Relaxed surfaces of TlKGa2Te3 (C2/m)

Miller indices refer to the conventional cell with roughly a = 9.4 Å, b = 13.2 Å, c = 7.9 Å, beta = 105.3°. A slab's termination, or an adsorbate's site, needn't be the most stable one. Unless it was free, the lattice is the bulk crystal's, which may come from another functional.

A (001) slab (16 Ga, 8 K, 24 Te and 8 Tl atoms), relaxed in r2SCAN+rVV10:
56
Lattice="8.125 0 0 -2.7575 15.3379 0 0 0 30.7878" pbc="T T F"
K 4.147 1.864 8.164
Tl 3.408 6.557 8.245
K -1.026 9.817 8.347
Te 7.123 1.435 9.662
Te 6.255 6.79 9.836
Te 1.857 8.837 9.763
Te 4.837 11.805 9.751
Te 2.261 4.055 9.866
Te 0.846 14.341 9.853
Ga 2.991 15.134 11.225
Ga 0.954 2.116 11.279
Ga 3.803 9.935 11.268
Ga 0.3 7.353 11.355
Tl 5.422 3.856 11.521
Tl -0.087 11.552 11.509
Ga 2.427 0.264 11.868
Ga 5.119 8.013 11.95
Ga 4.291 13.227 11.937
Ga 1.584 5.427 12.05
Te 4.559 1.046 13.302
Te 2.848 11.372 13.301
Te 0.204 3.577 13.405
Te 3.691 6.293 13.448
Te -0.804 8.675 13.378
Te -1.663 13.82 13.395
Tl 7.491 0.772 15.38
K 3.028 3.45 15.398
K 6.557 5.945 15.39
Tl 2.093 8.623 15.407
K 5.636 11.059 15.381
K 1.191 13.674 15.406
Te 5.893 3.102 17.34
Te 2.263 0.72 17.41
Te 1.255 5.818 17.383
Te 0.365 10.913 17.393
Te 5.025 8.349 17.486
Te 3.979 13.361 17.487
Ga -0.125 3.968 18.738
Ga 4.465 1.382 18.838
Ga -0.968 9.131 18.92
Ga 2.536 11.506 18.851
Tl 4.162 5.539 19.267
Tl -1.212 13.181 19.278
Ga 1.159 2.042 19.433
Ga 0.505 7.279 19.509
Ga 3.024 14.798 19.52
Ga 3.836 9.599 19.563
Te -0.802 5.34 20.922
Te 5.981 10.392 20.935
Te 7.727 0.558 21.025
Te 3.329 2.605 20.952
Te 1.99 12.928 21.037
Te 2.461 7.96 21.126
K -0.272 14.915 22.441
Tl 6.176 2.838 22.543
K 5.437 7.531 22.624

A (001) slab (8 Ga, 4 K, 12 Te and 4 Tl atoms), relaxed in r2SCAN+rVV10 with the first 10 atoms held:
28
Lattice="8.125 0 0 -2.6837 7.669 0 0 0 28.8291" pbc="T T F"
Te 1.007 1.42 11.477
K 3.878 1.716 13.435
K 0.339 4.227 13.435
Tl 4.829 6.806 13.435
Te 3.209 4.523 15.394
Te 6.645 1.933 15.491
Te -0.37 6.911 15.491
Ga 5.272 3.761 16.909
Ga 1.809 6.218 16.909
Tl 1.496 2.108 17.242
Te 4.44 6.258 7.869
Te 3.62 1.023 8.024
Te -0.23 3.754 8.024
Tl 2.762 3.892 9.251
Ga 5.769 0.287 9.374
Ga -1.635 5.54 9.374
Ga 7.052 2.251 10.019
Ga -0.205 7.4 10.019
Te 5.596 4.057 11.477
Te 1.981 6.622 11.477
Ga 5.84 0.482 17.564
Ga -1.475 5.672 17.564
Te 4.471 2.383 19.083
Te 0.772 5.007 19.083
Te 5.121 7.217 19.216
K 2.731 0.089 20.821
K -0.818 2.607 20.821
Tl 3.487 4.914 20.829

A (001) slab (8 Ga, 4 K, 12 Te and 4 Tl atoms), relaxed in r2SCAN+rVV10 with the first 10 atoms held:
28
Lattice="8.125 0 0 -2.6837 7.669 0 0 0 28.8291" pbc="T T F"
Te 1.007 1.42 11.477
K 3.878 1.716 13.435
K 0.339 4.227 13.435
Tl 4.829 6.806 13.435
Te 3.209 4.523 15.394
Te 6.645 1.933 15.491
Te -0.37 6.911 15.491
Ga 5.272 3.761 16.909
Ga 1.809 6.218 16.909
Tl 1.496 2.108 17.242
Te 4.432 6.247 7.909
Te 3.606 0.982 8.047
Te -0.264 3.728 8.047
Ga 5.752 0.257 9.386
Tl 2.738 3.859 9.382
Ga -1.657 5.514 9.386
Ga 7.041 2.237 10.024
Ga -0.215 7.385 10.024
Te 5.614 4.05 11.507
Te 1.969 6.636 11.507
Ga 5.853 0.472 17.57
Ga -1.487 5.68 17.57
Te 4.469 2.365 19.073
Te 0.756 4.999 19.073
Te 5.132 7.233 19.252
K 2.748 0.072 20.848
K -0.84 2.618 20.848
Tl 3.471 4.892 20.8

A (10-1) slab (16 Ga, 8 K, 24 Te and 8 Tl atoms), relaxed in r2SCAN+rVV10:
56
Lattice="10.539 0 0 0 13.253 0 0 0 26.9783" pbc="T T F"
Tl 0.008 6.626 8.233
Te 7.85 0 8.318
Te 2.466 4.316 8.266
Te 2.466 8.937 8.266
Te 2.496 0 8.398
Ga 1.074 2.218 8.377
K 5.16 2.229 8.435
Ga 1.074 11.035 8.377
K 5.16 11.024 8.435
Te 7.91 4.307 8.513
Tl 5.105 6.626 8.498
Te 7.91 8.946 8.513
Ga 9.279 2.097 8.998
Ga 9.279 11.156 8.998
Ga 8.322 4.5 11.129
Ga 8.322 8.753 11.129
Te 9.804 2.308 11.654
Te 4.768 6.626 11.706
Te 9.846 6.626 11.675
Te 9.804 10.945 11.654
Tl 7.258 0 11.787
K 2.02 4.447 11.765
K 2.02 8.806 11.765
Tl 2 0 11.904
Te 4.728 2.315 11.952
Te 4.728 10.938 11.952
Ga 6.249 4.491 12.389
Ga 6.249 8.762 12.389
Ga 5.077 2.135 14.589
Ga 5.077 11.118 14.589
Te 6.597 4.312 15.026
Te 6.597 8.941 15.026
Tl 9.326 6.626 15.075
K 9.306 2.179 15.213
Tl 4.068 6.626 15.191
K 9.306 11.074 15.213
Te 1.48 0 15.303
Te 6.558 0 15.272
Te 1.522 4.319 15.324
Te 1.522 8.934 15.324
Ga 3.003 2.126 15.849
Ga 3.003 11.127 15.849
Ga 2.047 4.53 17.981
Ga 2.047 8.723 17.981
Tl 6.22 0 18.48
Te 3.415 2.32 18.465
K 6.165 4.397 18.543
K 6.165 8.856 18.543
Te 3.415 10.933 18.465
Ga 10.251 4.409 18.602
Te 8.83 6.626 18.58
Ga 10.251 8.844 18.602
Tl 0.778 0 18.746
Te 8.859 2.311 18.712
Te 3.475 6.626 18.661
Te 8.859 10.942 18.712

A (131) slab (16 Ga, 8 K, 24 Te and 8 Tl atoms), relaxed in r2SCAN+rVV10:
56
Lattice="10.4195 0 0 2.7055 13.5407 0 0 0 26.9746" pbc="T T F"
K 8.497 5.266 8.224
K 5.869 9.821 8.277
Te 2.636 10.866 8.315
Ga 9.329 12.893 8.344
Tl 2.001 7.569 8.42
Te 6.739 13.284 8.397
Te 7.624 1.772 8.473
Te 1.37 4.057 8.505
Ga 3.972 4.189 8.488
Te 5.206 6.385 8.527
Tl 0.552 0.542 8.699
Te 9.133 8.731 8.707
Ga 5.042 2.106 9.043
Ga 10.59 10.915 8.959
Ga 1.109 4.597 11.112
Ga 8.862 9.142 11.328
Te 10.11 11.508 11.564
Te 4.807 2.648 11.681
Te 8.943 4.945 11.7
Te 2.071 7.011 11.749
Tl 5.564 6.044 11.81
Te 6.255 9.4 11.794
K 2.967 10.463 11.787
K 8.107 1.49 11.9
Tl 6.902 12.731 11.861
Te 0.975 0.408 11.993
Ga 2.204 2.768 12.288
Ga 9.93 7.315 12.522
Ga 6.243 9.617 14.452
Ga 0.844 0.623 14.687
Te 2.073 2.983 14.982
K 5.361 1.901 15.075
Tl 9.271 4.201 15.114
K 2.786 6.468 15.187
Te 9.917 7.532 15.181
Te 3.682 9.921 15.225
Tl 10.608 10.888 15.165
Te 8.661 0.743 15.294
Te 7.23 11.987 15.274
Te 6.063 5.424 15.411
Ga 7.311 7.79 15.646
Ga 4.644 12.335 15.863
Ga 8.425 1.285 17.931
Ga 5.582 6.017 18.015
Tl 2.495 2.849 18.275
Te 7.039 8.201 18.268
Te 10.966 10.546 18.447
Te 5.844 1.619 18.502
Ga 12.201 12.742 18.487
Te 4.383 12.875 18.47
Te 9.433 3.647 18.578
Ga 6.844 4.039 18.631
Tl 3.752 9.363 18.554
Te 3.117 6.066 18.66
K 10.304 7.11 18.698
K 7.676 11.666 18.751

A (021) slab (24 Ga, 12 K, 36 Te and 12 Tl atoms), relaxed in r2SCAN+rVV10:
84
Lattice="10.4195 0 0 -4.6663 18.2183 0 0 0 30.5556" pbc="T T F"
Tl 4.054 1.054 7.814
Te 1.05 2.075 8.426
Te -1.195 11.223 8.395
K 8.248 3.367 8.622
K 5.914 12.337 8.554
Te 4.9 4.026 8.843
Te 2.66 13.408 8.845
Ga 0.215 13.121 9.485
Ga 2.428 4.03 9.559
Ga 1.217 6.135 9.731
Ga -1.09 15.189 9.692
Te -1.35 6.51 9.803
Te -3.678 15.563 9.763
Tl 3.308 16.091 10.39
Tl 5.561 7.009 10.47
Te 2.231 8.298 10.714
Te -0.194 17.504 10.67
Ga -1.487 10.586 10.914
Ga 0.766 1.43 10.998
Ga -0.394 8.48 11.422
Ga -2.809 17.525 11.38
Te 8.587 1.377 11.498
Te 6.324 10.345 11.487
K 3.019 11.592 11.799
K 5.334 2.509 11.944
Te 2.025 3.465 12.206
Te -0.286 12.63 12.172
Tl 9.211 4.565 12.742
Tl 6.877 13.598 12.712
Te 3.684 14.71 13.413
Te 6.027 5.612 13.454
K 2.745 6.675 13.72
K 0.427 15.809 13.661
Te -2.884 16.82 13.947
Te -0.537 7.734 13.987
Ga 8.51 0.743 14.092
Ga 6.189 9.842 14.109
Ga 4.925 16.811 14.499
Ga 7.281 7.717 14.557
Te 5.95 0.791 14.907
Te 3.618 9.914 14.881
Tl 2.519 1.738 15.278
Tl 0.186 10.847 15.278
Te 9.508 2.684 15.649
Te 7.174 11.78 15.675
Ga 3.511 13.976 15.999
Ga 5.867 4.882 16.056
Ga 4.603 11.852 16.447
Ga 6.948 2.732 16.464
Te 3.256 4.874 16.608
Te 0.909 13.959 16.569
K -2.372 15.018 16.835
K -0.055 5.885 16.895
Te 7.108 6.983 17.143
Te 4.765 16.081 17.102
Tl 3.915 8.095 17.844
Tl 1.581 17.129 17.814
Te 3.014 0.01 18.349
Te 0.658 9.063 18.383
K 10.124 0.966 18.612
K 7.773 10.102 18.756
Te 6.871 2.098 19.057
Te 4.467 11.348 19.069
Ga 0.766 13.213 19.134
Ga 3.182 4.169 19.176
Ga 4.273 2.046 19.558
Ga 1.859 11.107 19.641
Te -1.858 13.395 19.841
Te 0.566 4.19 19.885
Tl 5.231 14.685 20.086
Tl 7.484 5.602 20.166
Te 4.051 6.13 20.793
Te 1.722 15.183 20.753
Ga -0.845 15.558 20.824
Ga 1.463 6.505 20.864
Ga -2.055 17.664 20.997
Ga 0.157 8.572 21.071
Te 8.132 8.286 21.711
Te 5.892 17.668 21.712
K 7.21 0.108 21.934
K 4.878 9.357 22.002
Te 3.989 1.4 22.13
Te 1.568 10.471 22.161
Tl 0.985 2.421 22.742

A (11-1) slab (8 Ga, 4 K, 12 Te and 4 Tl atoms), relaxed in r2SCAN+rVV10 with the first 10 atoms held:
28
Lattice="8.125 0 0 -3.9084 9.6587 0 0 0 27.6508" pbc="T T F"
K 3.878 4.057 11.792
Ga -2.853 8.054 12.318
Te 4.587 0.785 12.643
Te -1.48 5.811 12.886
Tl -0.612 2.47 13.825
Tl 1.496 7.299 13.825
Te 4.472 8.788 14.765
Te 2.313 4.155 15.008
Ga -2.28 6.545 15.333
K 3.023 0.883 15.858
Tl 5.164 7.016 8.047
Te 5.605 3.913 8.711
Te -0.412 8.953 8.937
Ga 6.78 1.946 9.746
K 0.333 5.584 9.793
Ga 1.758 9.528 10.339
Te 3.249 7.353 10.688
Te 0.983 2.357 10.862
Ga 2.394 0.093 11.208
Ga 4.477 4.86 16.449
Te -0.229 7.355 16.863
Te 5.781 2.559 17.025
Ga 1.141 5.173 17.231
Ga 0.059 3.141 17.923
K 2.841 8.957 17.911
Te 3.284 5.641 18.7
Te 1.306 1.217 18.938
Tl 3.938 2.726 19.92
